Relaxed structures: amorphous SiO2/HfO2 with an oxide layer of 75% Ti and 25% Pa

Each slab has the added oxide between SiO2 below and HfO2 above. Learned potentials melted, quenched and relaxed it. DFT then relaxed only its middle, for up to 12 steps.

A slab (Hf24O113Pa2Si24Ti6), relaxed in r2SCAN:
169
Lattice="10.5 0 0 0 10.5 0 0 0 29" pbc="T T F"
O 9.89 1.242 5.128
O 2.17 0.05 5.169
O 4.675 0.869 5.194
O 7.197 1.579 5.371
O 4.207 8.718 5.531
O 5.341 3.475 5.649
Si 0.76 0.581 5.822
Si 3.661 10.243 5.799
Si 5.706 1.906 5.914
O 4.379 6.017 5.908
O 2.787 3.875 6.011
Si 8.631 1.666 6.122
Si 4.265 4.461 6.363
Si 4.683 7.5 6.521
O 0.191 9.733 6.528
O 1.183 1.843 6.747
O 8.65 3.185 6.711
O 0.354 4.46 6.679
O 6.298 7.531 6.783
Si 1.56 3.396 6.958
O 8.454 5.859 7.086
Si 9.352 4.511 7.314
O 8.646 0.603 7.364
O 3.704 10.429 7.424
O 5.608 1.663 7.531
Si 7.62 7.162 7.67
O 8.622 8.437 7.667
Si 9.533 9.768 7.671
O 3.813 7.754 7.877
O 4.452 4.374 7.988
Si 4.726 0.668 8.454
O 2.054 3.38 8.504
O 9.582 4.357 8.911
Si 3.163 4.477 9.027
O 5.707 9.945 9
O 2.575 6.015 9.13
O 10.23 10.145 9.072
O 7.325 6.877 9.269
Si 3.237 7.523 9.36
O 2.425 8.93 9.646
O 3.78 0.906 9.763
O 9.843 6.865 9.885
O 8.013 9.154 10.079
Si 9.977 5.251 10.192
Si 8.401 7.574 10.331
Si 6.578 9.851 10.361
Si 2.751 10.323 10.486
Si 10.37 0.227 10.561
O 3.418 3.988 10.555
O 1.407 0.711 10.697
O 6.803 0.905 10.726
O 4.141 7.354 10.708
O 0.854 4.728 10.858
O 9.344 1.369 11.123
O 8.788 5 11.226
Si 2.24 4.343 11.607
O 10.203 9.489 11.573
O 5.972 9.101 11.667
Si 7.847 1.495 11.782
O 3.304 9.787 11.931
O 8.421 7.54 11.961
O 7.389 3.005 12.051
O 2.762 5.645 12.432
Hf 4.402 8.255 12.421
Si 8.259 4.263 12.53
O 0.684 7.208 12.704
O 1.958 3.214 12.755
Ti 9.852 8.377 12.879
O 7.676 0.694 13.197
O 7.319 5.327 13.293
O 9.541 3.683 13.36
Si 1.871 6.478 13.497
O 2.965 7.523 14.093
O 0.329 9.66 14.169
O 5.463 7.499 14.39
Pa 0.774 3.316 14.498
O 1.18 5.468 14.546
Ti 7.169 6.682 14.478
O 8.72 7.89 14.46
Si 7.288 0.97 14.759
O 7.377 2.524 15.139
O 5.872 0.234 15.201
O 3.232 10.102 15.33
Ti 1.343 10.171 15.529
O 8.475 0.196 15.553
O 4.414 5.287 15.679
Ti 3.979 6.985 15.788
O 0.799 1.422 15.897
O 4.166 2.041 15.856
O 10.042 4.086 15.929
O 7.404 5.692 15.871
Ti 8.972 9.03 15.901
Si 4.454 0.45 16.002
O 2.217 3.853 16.304
Hf 7.969 3.826 16.54
O 0.279 8.97 16.536
Ti 4.061 3.684 16.573
O 2.257 6.803 16.575
O 7.567 8.404 16.762
Pa 0.776 5.516 17.309
O 6.17 3.646 17.467
O 4.533 7.482 17.581
O 4.571 10.473 17.579
O 9.036 2.531 17.789
O 1.887 0.063 17.893
O 9.014 5.136 17.963
Hf 0.575 1.692 18.078
Hf 6.118 8.823 18.137
O 10.25 7.206 18.176
O 9.84 0.103 18.3
O 3.854 3.596 18.374
O 0.815 3.709 18.619
Hf 0.577 8.997 18.617
O 6.995 10.442 18.651
O 2.202 5.779 19.13
O 6.973 7.6 19.33
Hf 3.485 0.214 19.41
Hf 5.872 3.59 19.44
Hf 8.686 6.733 19.547
Hf 3.674 7.14 19.546
O 2.138 1.82 19.588
Hf 9.034 3.692 19.554
O 2.312 8.692 19.573
Hf 8.437 0.555 19.698
Hf 2.561 3.806 19.829
O 7.384 4.939 19.802
O 7.424 2.32 19.854
O 4.756 8.972 19.947
O 4.737 1.837 20.093
O 10.043 1.905 20.113
O 4.6 5.283 20.123
O 9.718 8.795 20.108
O 10.072 5.35 20.232
O 3.489 0.115 21.74
O 8.74 0.112 21.733
O 3.499 3.608 21.739
O 8.75 3.601 21.735
O 3.491 7.117 21.743
O 8.743 7.111 21.736
O 0.768 0.112 21.934
O 6.017 0.11 21.936
O 0.777 3.609 21.927
O 6.026 3.61 21.927
O 0.77 7.111 21.934
O 6.018 7.112 21.937
Hf 4.905 1.862 22.222
Hf 10.155 1.861 22.219
Hf 4.91 5.359 22.224
Hf 10.161 5.357 22.218
Hf 4.903 8.863 22.228
Hf 10.155 8.862 22.22
Hf 2.238 0.112 23.324
Hf 7.49 0.11 23.32
Hf 2.242 3.609 23.322
Hf 7.494 3.606 23.318
Hf 2.24 7.111 23.325
Hf 7.493 7.109 23.321
O 1.091 1.865 23.749
O 3.533 1.862 23.697
O 6.343 1.863 23.748
O 8.784 1.856 23.693
O 1.097 5.359 23.747
O 3.537 5.36 23.692
O 6.349 5.357 23.748
O 8.788 5.356 23.686
O 1.091 8.862 23.747
O 3.532 8.867 23.7
O 8.784 8.861 23.691
O 6.344 8.861 23.75

A slab (Hf24O113Pa2Si24Ti6), relaxed in r2SCAN:
169
Lattice="10.5 0 0 0 10.5 0 0 0 29" pbc="T T F"
O 2.688 8.373 5.115
O 8.114 7.74 5.212
O 5.634 8.903 5.154
O 8.917 5.226 5.447
O 0.233 7.231 5.436
O 9.83 2.774 5.659
O 2.514 5.866 5.785
Si 4.132 8.754 5.817
O 1.936 1.716 5.935
O 7.098 3.295 5.863
Si 9.237 6.753 5.875
Si 1.753 7.309 5.962
Si 7.04 8.724 5.959
O 4.581 2.198 6.124
O 4.945 4.82 6.105
Si 8.638 3.799 6.16
O 7.721 10.191 6.178
O 3.812 10.216 6.425
O 10.269 0.332 6.531
Si 0.407 1.832 6.487
Si 5.612 3.394 6.529
Si 3.354 1.25 6.636
Si 3.883 5.871 6.68
O 4.424 7.41 6.705
Si 8.854 0.055 7.29
O 9.16 6.843 7.498
O 6.888 8.104 7.48
O 1.863 7.658 7.582
O 8.757 3.938 7.787
O 0.353 2.418 8.025
O 8.46 1.379 8.14
O 5.71 3.415 8.133
O 3.043 1.366 8.204
O 3.432 5.638 8.235
O 9.001 9.326 8.335
Si 8.254 7.881 8.352
Si 9.342 2.672 8.618
Si 2.546 6.866 8.86
O 4.166 9.854 9.206
Si 3.663 0.837 9.553
Si 5.77 2.955 9.668
O 8.096 7.292 9.815
O 5.064 1.532 9.903
O 3.571 7.61 9.886
O 7.297 2.943 10.035
O 1.509 6.302 10.013
O 9.602 2.718 10.219
Si 4.446 8.848 10.403
O 5.779 6.171 10.538
O 6.041 8.676 10.643
O 2.598 0.808 10.799
O 4.891 3.81 10.755
Si 6.873 7.324 10.833
Si 8.396 2.892 11.347
Si 4.91 5.21 11.507
Si 1.853 6.076 11.595
O 8.118 4.524 11.687
O 3.408 5.641 11.868
O 3.982 9.43 11.856
O 7.254 1.819 12.158
Si 3.154 0.29 12.253
O 0.864 5.017 12.286
O 7.522 7.036 12.296
O 1.674 7.446 12.526
O 9.504 2.746 12.685
O 4.064 1.548 12.751
Si 7.426 5.473 12.754
O 5.813 5.179 12.9
Ti 5.843 1.773 13.206
O 2.156 10.207 13.431
Hf 10.259 4.176 13.657
O 8.394 5.262 14.069
O 5.564 0.305 14.337
O 6.378 3.045 14.432
Pa 1.795 8.319 14.383
O 0.09 6.385 14.828
O 3.734 7.733 14.876
O 1.252 3.533 14.974
O 7.047 7.343 15.014
O 10.127 8.935 14.96
O 7.996 0.057 15.196
O 9.193 3.182 15.506
O 4.44 5.07 15.553
Pa 8.878 6.858 15.687
Ti 7.394 3.4 15.848
Hf 5.263 6.89 15.828
Ti 6.302 0.166 15.892
Si 9.279 9.948 15.937
Ti 2.904 4.28 15.998
O 2.202 1.608 16.351
O 7.099 5.146 16.431
O 1.984 5.681 16.357
Hf 0.338 2.448 16.464
O 2.101 9.323 16.483
O 5.922 9.002 16.582
O 10.099 0.584 16.726
O 6.691 1.859 16.73
Si 2.716 0.265 17.036
O 8.716 8.831 16.996
O 4.276 0.356 17.483
O 0.303 3.829 17.885
O 3.042 3.946 17.876
O 5.541 6.845 17.902
O 0.358 7.125 18.041
O 8.116 3.476 18.216
O 8.104 6.846 18.162
O 5.652 3.519 18.331
O 2.834 7.195 18.275
Hf 6.935 8.643 18.312
O 7.54 0.148 18.447
Hf 1.586 5.426 18.402
Ti 1.611 8.63 18.526
O 2.089 0.009 18.555
Hf 6.806 5.189 18.563
Ti 6.813 1.975 18.668
O 10.422 1.702 19.437
O 5.291 8.916 19.536
Hf 3.93 0.151 19.631
Hf 9.577 3.522 19.641
Hf 4.101 3.554 19.637
O 0.077 9.003 19.587
Hf 9.281 0.146 19.669
Hf 4.261 7.11 19.678
Hf 9.498 7.066 19.654
O 5.395 1.582 19.76
O 0.121 5.34 19.885
O 5.335 5.385 19.969
O 2.819 5.288 20.093
O 8.113 5.297 20.145
O 8.101 8.696 20.099
O 2.785 8.777 20.139
O 2.938 1.913 20.156
O 8.045 1.907 20.182
O 4.001 0.074 21.783
O 9.25 0.075 21.782
O 3.996 3.583 21.78
O 9.247 3.576 21.782
O 4.002 7.076 21.78
O 9.251 7.078 21.78
O 1.474 0.077 21.978
O 6.724 0.076 21.974
O 1.471 3.577 21.977
O 6.721 3.577 21.977
O 1.477 7.079 21.972
O 6.726 7.078 21.979
Hf 2.587 1.827 22.267
Hf 7.838 1.827 22.266
Hf 2.59 5.328 22.264
Hf 7.838 5.327 22.266
Hf 2.593 8.828 22.266
Hf 7.843 8.827 22.267
Hf 0.005 0.075 23.366
Hf 5.258 0.075 23.364
Hf 0.001 3.576 23.366
Hf 5.25 3.577 23.364
Hf 0.008 7.077 23.361
Hf 5.255 7.077 23.366
O 3.961 1.833 23.735
O 9.21 1.828 23.739
O 3.958 5.33 23.741
O 9.211 5.33 23.737
O 3.966 8.826 23.74
O 9.217 8.828 23.74
O 1.151 1.826 23.793
O 6.401 1.825 23.789
O 1.151 5.327 23.787
O 6.4 5.326 23.79
O 1.158 8.825 23.789
O 6.407 8.828 23.791

A slab (Hf24O113Pa2Si24Ti6), relaxed in r2SCAN:
169
Lattice="10.5 0 0 0 10.5 0 0 0 29" pbc="T T F"
O 8.064 9.692 5.102
O 6.904 7.275 5.343
O 8.141 2.042 5.543
O 1.685 6.778 5.613
O 9.667 7.594 5.618
O 1.143 9.414 5.607
O 4.306 6.373 5.74
Si 8.178 8.204 5.807
O 1.596 1.596 5.921
O 2.412 4.269 5.981
Si 8.206 0.493 6.097
Si 0.683 7.931 6.141
O 10.346 3.455 6.296
Si 2.838 5.842 6.267
Si 5.647 7.048 6.396
Si 0.858 0.258 6.489
O 9.749 0.4 6.611
Si 1.409 3.101 6.554
Si 8.802 3.103 6.62
O 8.108 4.556 6.795
O 5.395 8.51 7.125
O 6.993 0.261 7.192
O 7.948 8.412 7.428
O 6.148 6.028 7.544
O 0.767 7.976 7.771
O 2.857 6.079 7.861
Si 6.639 9.309 7.86
O 8.52 2.298 8.017
O 1.36 10.481 8.012
O 1.627 2.932 8.141
Si 7.375 5.182 8.112
Si 0.899 9.18 8.862
O 6.852 3.969 9.046
O 8.488 5.936 9.042
O 6.225 1.554 9.283
Si 7.515 2.522 9.264
Si 2.657 5.525 9.346
O 6.393 9.233 9.484
Si 2.284 2.694 9.575
O 10.013 9.653 9.573
O 3.286 1.454 9.664
O 1.091 5.354 9.707
O 3.297 4.048 9.79
O 1.837 8.734 10.056
O 3.296 6.561 10.349
Ti 4.932 1.661 10.546
O 1.036 2.895 10.615
Si 8.856 6.121 10.617
O 8.253 2.571 10.718
O 4.223 8.806 10.826
O 9.744 7.437 10.853
Si 0.758 4.455 11.047
Si 2.887 7.971 10.993
Si 9.618 9.045 11.009
Si 5.755 9.254 11.015
O 9.719 4.891 11.304
O 7.442 6.367 11.372
O 8.155 9.499 11.499
O 5.525 0.289 11.55
O 5.85 2.88 11.605
O 5.005 5.416 11.903
O 3.548 2.381 12.071
Si 7.406 2.921 12.076
O 1.908 4.731 12.194
Ti 3.691 4.196 12.287
O 0.037 9.492 12.271
O 6.154 8.442 12.402
Si 6.496 5.662 12.481
O 2.245 7.73 12.454
O 7.382 4.35 12.841
O 1.713 0.914 13.213
O 7.929 1.918 13.209
Ti 7.908 9.11 13.338
O 3.932 9.654 13.524
Ti 0.42 10.363 13.824
Pa 3.703 1.071 13.881
O 6.208 6.381 13.922
O 4.238 3.941 14.062
Si 1.996 7.664 14.066
O 8.278 7.714 14.313
Hf 5.152 8.203 14.284
O 9.018 10.344 14.269
O 6.555 9.995 14.395
O 0.874 6.57 14.519
O 3.43 7.331 14.731
O 1.359 9.071 14.666
Ti 7.576 1.03 14.753
O 5.857 2.111 15.008
O 8.983 5.086 15.149
Si 5.207 3.597 15.295
O 2.663 2.082 15.381
O 0.238 1.298 15.499
Hf 7.522 6.337 15.676
O 0.903 4.035 15.832
Ti 0.032 5.645 15.818
O 6.174 4.721 15.936
Si 1.256 2.49 16.024
O 4.373 0.125 16.076
O 5.888 7.799 16.121
O 8.164 1.276 16.432
O 4.396 3.27 16.686
O 9.23 6.804 16.902
Hf 9.912 0.694 17.333
Pa 5.205 1.174 17.498
O 1.171 6.492 17.617
O 1.102 2.226 17.654
O 8.896 9.486 17.674
O 0.931 9.752 17.808
O 6.667 2.805 17.937
O 6.789 6.197 17.867
O 6.175 9.74 18.012
Hf 5.4 4.476 18.071
Hf 5.351 7.824 18.08
Hf 10.324 8.025 18.091
O 4.145 6.049 18.286
O 3.492 0.832 18.777
O 3.58 8.377 18.865
O 9.04 1.146 19.108
O 4.1 3.355 19.116
O 9.017 4.42 19.232
Hf 2.355 6.337 19.189
Hf 2.272 9.838 19.337
Hf 7.692 9.768 19.35
Hf 2.292 2.675 19.355
Hf 7.908 2.764 19.478
Hf 8.002 6.08 19.477
O 9.018 7.837 19.587
O 1.55 4.539 19.769
O 1.182 7.972 19.818
O 6.459 7.972 19.824
O 6.566 0.985 19.877
O 6.496 4.547 19.894
O 1.23 0.998 19.975
O 2.409 2.741 21.507
O 7.665 2.738 21.515
O 2.414 6.237 21.507
O 7.665 6.231 21.512
O 2.409 9.734 21.506
O 7.659 9.74 21.514
O 5.135 2.737 21.7
O 10.385 2.741 21.711
O 5.137 6.237 21.709
O 10.386 6.24 21.704
O 5.133 9.74 21.709
O 10.379 9.737 21.698
Hf 0.995 0.987 21.987
Hf 6.25 0.989 21.998
Hf 1 4.491 21.992
Hf 6.252 4.486 21.995
Hf 0.999 7.991 21.989
Hf 6.248 7.988 21.995
Hf 3.662 2.736 23.091
Hf 8.913 2.738 23.102
Hf 3.661 6.236 23.095
Hf 8.915 6.237 23.097
Hf 3.659 9.737 23.093
Hf 8.913 9.736 23.096
O 2.362 0.987 23.459
O 4.804 0.992 23.519
O 7.616 0.991 23.474
O 10.057 0.983 23.515
O 2.364 4.492 23.47
O 4.806 4.483 23.514
O 7.616 4.487 23.473
O 10.059 4.492 23.52
O 2.366 7.989 23.464
O 4.807 7.986 23.519
O 7.618 7.987 23.465
O 10.06 7.99 23.517

A slab (Hf24O113Pa2Si24Ti6), relaxed in r2SCAN:
169
Lattice="10.5 0 0 0 10.5 0 0 0 29" pbc="T T F"
O 3.106 8.949 5.054
O 0.48 10.253 5.083
O 5.95 8.423 5.206
O 4.925 0.256 5.535
O 8.492 9.428 5.642
Si 4.584 9.181 5.732
O 8.967 1.576 5.784
Si 1.683 9.349 5.777
O 7.892 6.78 5.881
Si 9.61 0.079 5.962
Si 7.364 8.308 6.05
O 0.907 7.991 6.171
O 6.48 2.259 6.298
O 8.209 4.13 6.474
O 10.202 5.732 6.593
Si 5.309 1.259 6.739
Si 8.014 2.541 6.706
Si 8.597 5.654 6.824
O 3.987 2.076 7.108
O 2.145 10.183 7.089
Si 0.682 6.831 7.249
O 4.511 8.769 7.326
O 10.131 0.107 7.519
O 2.105 6.207 7.621
O 7.072 8.589 7.633
O 5.833 0.377 8.002
Si 1.116 0.447 8.083
O 1.533 2.036 8.068
O 8.243 2.182 8.278
Si 3.064 2.583 8.306
Si 5.747 9.278 8.272
O 3.358 4.165 8.373
O 8.265 6.064 8.374
O 0.012 7.313 8.654
Si 2.675 5.5 8.941
Si 9.146 6.914 9.449
O 1.546 10.403 9.521
Si 8.432 1.829 9.849
O 3.641 2.207 9.833
O 3.681 6.432 9.768
O 5.397 8.883 9.771
O 1.454 5.056 9.944
O 9.408 0.524 10.039
O 8.636 8.351 9.993
O 9.065 3.226 10.416
O 7.094 1.37 10.683
O 9.253 5.907 10.714
Si 9.298 9.58 10.841
Si 1.657 10.007 11.082
Si 4.699 8.891 11.238
Si 3.843 2.966 11.273
O 4.528 4.493 11.253
Si 4.004 6.056 11.328
O 0.288 9.119 11.317
O 3.107 9.259 11.27
Si 9.148 4.472 11.455
Si 1.587 4.793 11.53
O 2.283 3.331 11.774
O 4.828 7.347 11.844
Si 6.966 0.378 12.004
O 8.237 9.868 12.027
O 5.605 9.968 12.036
O 1.515 0.767 12.067
O 2.56 5.932 12.145
O 0.165 4.387 12.188
O 4.477 2.052 12.391
O 8.068 4.389 12.614
Ti 0.689 2.23 12.827
O 9.469 2.062 12.929
O 6.961 1.29 13.337
Ti 7.92 3.013 13.875
Hf 5.073 1.781 14.275
O 6.269 3.385 14.421
O 1.19 2.474 14.485
O 0.441 7.515 14.807
O 3.239 0.713 14.928
O 5.45 10.295 14.911
O 3.715 3.202 15.113
O 8.277 8.403 15.305
O 8.83 3.267 15.442
Si 9.853 8.412 15.624
O 5.642 7.805 15.748
Ti 6.744 9.398 15.842
O 10.333 9.95 15.786
Ti 2.364 2.085 15.858
O 0.736 4.885 16.116
O 3.849 5.798 16.283
Pa 1.715 6.658 16.337
Ti 3.868 9.985 16.287
O 2.825 8.456 16.392
O 7.69 0.367 16.453
O 5.553 2.267 16.697
O 6.291 5.29 16.702
Si 5.263 6.572 16.657
Ti 4.578 3.835 16.755
O 0.659 2.01 17.047
Hf 9.894 3.663 16.982
O 10.208 7.714 17.129
Hf 9.763 0.369 17.418
O 3.024 0.686 17.36
O 2.934 3.186 17.445
O 5.46 9.85 17.393
O 8.905 5.03 18.13
O 8.722 2.084 18.169
O 5.282 6.988 18.247
Pa 6.455 1.078 18.328
O 1.288 6.029 18.504
O 4.972 4.375 18.566
O 8.416 9.862 18.552
O 0.853 0.014 18.666
Hf 6.918 5.396 18.747
Hf 2.122 1.804 18.916
Hf 9.811 6.829 18.959
O 7.903 7.173 19.25
O 4.919 1.857 19.414
O 0.352 3.178 19.441
O 7.126 3.537 19.829
O 2.948 8.483 19.843
Hf 1.501 4.857 20.131
Hf 4.679 7.535 20.097
Hf 8.922 2.461 20.163
O 2.883 3.339 20.16
O 10.112 8.446 20.16
Hf 8.072 9.182 20.347
Hf 1.385 9.524 20.313
O 7.25 0.801 20.383
Hf 4.862 3.687 20.391
O 6.14 8.849 20.365
O 2.596 0.668 20.537
O 10.197 5.683 20.627
O 6.005 5.797 20.568
O 9.895 0.784 20.694
O 3.203 5.888 20.655
O 1.282 2.21 22.236
O 4.783 2.21 22.239
O 8.283 2.211 22.239
O 1.284 7.462 22.245
O 4.783 7.458 22.242
O 8.286 7.462 22.242
O 1.286 4.934 22.434
O 4.785 4.931 22.436
O 8.286 4.934 22.439
O 1.286 10.183 22.437
O 4.786 10.181 22.434
O 8.284 10.183 22.436
Hf 3.037 0.795 22.719
Hf 6.536 0.797 22.723
Hf 10.034 0.797 22.72
Hf 3.036 6.048 22.724
Hf 6.536 6.046 22.724
Hf 10.036 6.049 22.727
Hf 1.285 3.459 23.822
Hf 4.784 3.459 23.825
Hf 8.285 3.459 23.825
Hf 1.284 8.712 23.83
Hf 4.785 8.71 23.826
Hf 8.284 8.711 23.826
O 3.035 2.164 24.19
O 6.536 2.163 24.197
O 10.035 2.164 24.192
O 3.035 4.605 24.25
O 10.038 4.605 24.249
O 3.037 7.414 24.198
O 6.535 7.415 24.195
O 10.034 7.416 24.201
O 3.036 9.856 24.25
O 10.034 9.858 24.249
O 6.534 4.605 24.251
O 6.533 9.856 24.25

A slab (Hf24O113Pa2Si24Ti6), relaxed in r2SCAN:
169
Lattice="10.5 0 0 0 10.5 0 0 0 29" pbc="T T F"
O 5.563 3.87 5.098
O 8.309 4.967 5.112
O 2.836 3.386 5.332
O 0.028 6.51 5.372
O 0.514 9.245 5.488
O 0.252 3.848 5.596
O 1.137 1.319 5.79
Si 7.028 4.199 5.8
Si 9.777 5.136 5.834
O 6.629 0.207 5.992
O 9.182 0.542 6.011
O 7.637 2.713 6.008
Si 4.324 3.213 5.974
O 4.456 1.588 6.103
Si 1.472 2.885 6.069
Si 0.607 7.782 6.202
O 4.326 9.26 6.152
Si 0.201 0.11 6.323
Si 5.103 0.162 6.544
Si 7.81 1.194 6.508
O 2.194 7.564 6.52
O 6.644 5.121 7.095
Si 3.623 8.075 7.091
O 4.559 6.758 7.304
O 4.365 4.037 7.397
O 9.522 5.233 7.421
O 10.154 7.907 7.525
O 1.792 2.909 7.66
Si 5.218 5.362 7.863
O 0.399 10.289 7.944
O 7.838 1.337 8.11
O 5.194 0.178 8.152
O 3.38 8.829 8.516
Si 10.381 8.952 8.757
Si 9.884 5.225 8.982
Si 1.556 3.302 9.21
O 0.008 3.763 9.339
Si 4.396 9.803 9.259
O 4.99 5.45 9.491
O 0.539 6.23 9.455
Si 7.838 1.586 9.701
O 2.603 4.424 9.709
O 9.069 9.034 9.696
O 8.533 5.56 9.809
O 1.079 8.645 9.809
O 7.758 3.152 10.009
O 3.467 0.167 10.216
O 1.806 2.066 10.203
O 5.47 9.053 10.219
O 6.494 0.923 10.301
Si 3.647 5.398 10.45
Si 1.29 7.203 10.504
O 9.061 0.917 10.557
O 2.864 6.818 10.579
Si 8.029 4.481 10.903
Si 3.114 1.514 10.963
O 4.339 2.538 11.081
Si 8.998 9.883 11.103
Si 6.175 10.135 11.215
O 6.641 4.787 11.659
O 7.556 9.544 11.791
O 9.182 4.407 12.009
O 3.968 4.977 12.032
O 0.601 7.139 11.966
Ti 5.705 3.25 12.136
O 10.096 9.512 12.219
O 5.138 0.066 12.358
O 2.627 1.12 12.505
O 6.983 2.199 12.692
O 0.529 2.857 12.758
Si 10.284 8.081 13.03
Si 9.913 3.899 13.34
O 8.774 7.545 13.362
Si 1.754 2.126 13.473
O 3.008 8.571 13.643
Ti 4.022 10.007 13.677
Ti 3.927 4.905 13.898
O 5.335 3.514 13.975
O 2.718 3.22 14.204
O 0.025 5.121 14.197
O 5.35 6.054 14.342
O 5.528 8.981 14.348
O 8.909 3.181 14.391
O 0.579 8.216 14.424
Pa 7.029 7.265 14.556
O 1.3 1.168 14.699
Hf 7.065 2.606 14.74
O 2.681 5.94 14.711
Ti 2.258 7.658 15.082
O 4.081 0.398 15.291
O 6.903 0.792 15.48
O 8.136 5.962 15.639
Ti 5.742 10.045 15.91
Hf 10.017 5.328 16.099
O 7.088 8.578 16.302
Pa 2.255 2.054 16.359
O 3.341 8.155 16.461
O 7.19 3.374 16.585
O 0.551 3.593 16.569
O 3.911 3.204 16.673
O 0.407 6.968 16.82
O 5.409 9.86 17.743
O 0.867 1.303 17.762
O 9.228 4.716 18.094
O 9.125 9.849 18.088
O 5.604 4.771 18.239
O 1.858 9.3 18.243
Ti 7.219 3.498 18.335
Hf 0.071 8.36 18.301
Hf 3.859 8.61 18.424
Hf 7.248 8.918 18.398
O 3.266 1.437 18.591
Hf 0.099 3.083 18.582
Hf 4.235 3.175 18.628
O 2.087 3.942 18.606
O 8.598 7.424 18.799
O 6.01 2.333 18.922
O 8.687 2.281 18.881
O 5.791 7.688 19.07
O 3.477 6.756 19.218
O 0.515 6.867 19.607
Hf 1.92 0.353 19.655
Hf 9.16 0.529 19.806
Hf 2.029 5.507 19.815
Hf 9.157 5.809 19.795
Hf 5.421 5.899 19.802
O 0.402 1.716 20.132
O 7.322 4.863 20.141
O 0.188 9.62 20.187
O 3.535 9.606 20.171
O 7.485 9.86 20.164
O 0.188 4.438 20.275
O 3.905 4.462 20.297
O 2.033 0.425 21.893
O 5.537 0.422 21.892
O 9.036 0.426 21.894
O 2.042 5.675 21.907
O 5.54 5.674 21.907
O 9.043 5.679 21.913
O 2.037 3.148 22.098
O 5.54 3.147 22.095
O 9.039 3.152 22.101
O 2.041 8.395 22.09
O 5.539 8.393 22.091
O 9.04 8.398 22.099
Hf 0.289 4.266 22.394
Hf 3.789 4.263 22.387
Hf 7.289 4.266 22.392
Hf 0.291 9.513 22.375
Hf 3.79 9.512 22.373
Hf 7.288 9.511 22.377
Hf 2.036 1.673 23.481
Hf 5.537 1.673 23.48
Hf 9.036 1.673 23.483
Hf 2.042 6.929 23.488
Hf 5.54 6.927 23.489
Hf 9.042 6.93 23.495
O 0.284 0.378 23.85
O 3.787 0.38 23.845
O 7.286 0.379 23.849
O 0.287 2.82 23.916
O 3.787 2.821 23.91
O 7.286 2.82 23.914
O 0.297 5.633 23.87
O 3.792 5.632 23.861
O 7.29 5.632 23.867
O 0.294 8.076 23.909
O 3.791 8.077 23.909
O 7.288 8.075 23.91
